Relaxed crystal structures

BaCu2F8 (I422), relaxed in r2SCAN:
{"group": "I422", "cell": {"a": 5.521, "c": 11.712}, "sites": [["Ba", "2a", 0, 0, 0], ["Cu", "4d", 0, 0.5, 0.25], ["F", "16k", 0.1582, 0.3388, 0.855]]}

Ba(BF4)2 (P422), relaxed in r2SCAN:
{"group": "P422", "cell": {"a": 5.955, "c": 4.665}, "sites": [["Ba", "1a", 0, 0, 0], ["B", "2f", 0.5, 0, 0.5], ["F", "8p", 0.1294, 0.3626, 0.3198]]}

Mg(BF4)2 (P21), relaxed in r2SCAN:
{"group": "P2_1", "cell": {"a": 5.108, "b": 7.775, "c": 7.129, "beta": 90.5}, "sites": [["Mg", "2a", 0.2507, 0, 0.2494], ["B", "2a", 0.7562, 0.2055, 0.4165], ["B", "2a", 0.7443, 0.8784, -0.0218], ["F", "2a", 0.2483, 0.2072, 0.091], ["F", "2a", 0.2529, 0.7945, 0.4113], ["F", "2a", 0.5376, 0.0923, 0.4115], ["F", "2a", 0.9622, 0.8965, 0.1026], ["F", "2a", -0.0137, 0.1026, 0.4201], ["F", "2a", 0.5161, 0.8909, 0.0902], ["F", "2a", 0.7542, 0.3125, 0.2673], ["F", "2a", 0.747, 0.9964, 0.8409]]}

Be(BF4)2 (I-42d), relaxed in r2SCAN:
{"group": "I-42d", "cell": {"a": 6.48, "c": 15.746}, "sites": [["Be", "4a", 0, 0, 0], ["B", "8d", 0.1682, 0.25, 0.125], ["F", "16e", 0.0217, 0.1995, 0.0546], ["F", "16e", 0.0787, 0.7285, 0.855]]}

Be(BF4)2 (I4122), relaxed in r2SCAN:
{"group": "I4_122", "cell": {"a": 6.907, "c": 15.482}, "sites": [["Be", "4a", 0, 0, 0], ["B", "8f", 0.133, 0.25, 0.125], ["F", "16g", -0.0036, 0.1885, 0.0556], ["F", "16g", 0.2309, 0.4056, 0.0984]]}

Be(BF4)2 (C2), relaxed in r2SCAN:
{"group": "C2", "cell": {"a": 16.035, "b": 7.069, "c": 5.304, "beta": 107.4}, "sites": [["Be", "4c", 0.6305, 0, 0.8983], ["B", "4c", 0.6976, 0.6254, 0.9862], ["B", "2a", 0, 0.7284, 0], ["B", "2b", 0, 0.3255, 0.5], ["F", "4c", 0.9243, 0.5908, 0.9376], ["F", "4c", 0.6707, 0.8158, 0.0517], ["F", "4c", 0.664, 0.4928, 0.1056], ["F", "4c", 0.7943, 0.6338, 0.1191], ["F", "4c", 0.0026, 0.819, 0.221], ["F", "4c", 0.6836, 0.6145, 0.7248], ["F", "4c", 0.0128, 0.2328, 0.2962], ["F", "4c", 0.9255, 0.4604, 0.3922]]}

Ca(BF4)2 (P21), relaxed in r2SCAN:
{"group": "P2_1", "cell": {"a": 5.404, "b": 8.07, "c": 6.589, "beta": 94.07}, "sites": [["Ca", "2a", 0.2517, 0, 0.2376], ["B", "2a", 0.7581, 0.2972, 0.2808], ["B", "2a", 0.7867, 0.8024, 0.1663], ["F", "2a", 0.2737, 0.1767, -0.0278], ["F", "2a", 0.251, 0.9361, 0.5912], ["F", "2a", 0.5751, 0.1833, 0.3313], ["F", "2a", 1.007, 0.7628, 0.2811], ["F", "2a", -0.0079, 0.2213, 0.3096], ["F", "2a", 0.5913, 0.8239, 0.293], ["F", "2a", 0.7161, 0.3451, 0.0776], ["F", "2a", 0.83, 0.9525, 1.0674]]}

Be(BF4)2 (P4/ncc), relaxed in r2SCAN:
{"group": "P4/ncc", "origin": 1, "cell": {"a": 8.54, "c": 7.522}, "sites": [["Be", "4b", 0, 0, 0], ["B", "8f", 0.173, 0.173, 0.25], ["F", "16g", 0.0429, 0.143, 0.1192], ["F", "16g", 0.3094, 0.1481, 0.1698]]}

Be(BF4)2 (P-4), relaxed in r2SCAN:
{"group": "P-4", "cell": {"a": 4.28, "c": 7.11}, "sites": [["Be", "1a", 0, 0, 0], ["B", "2g", 0, 0.5, 0.2515], ["F", "4h", 0.1497, 0.2724, 0.1157], ["F", "4h", 0.2213, 0.6554, 0.3424]]}
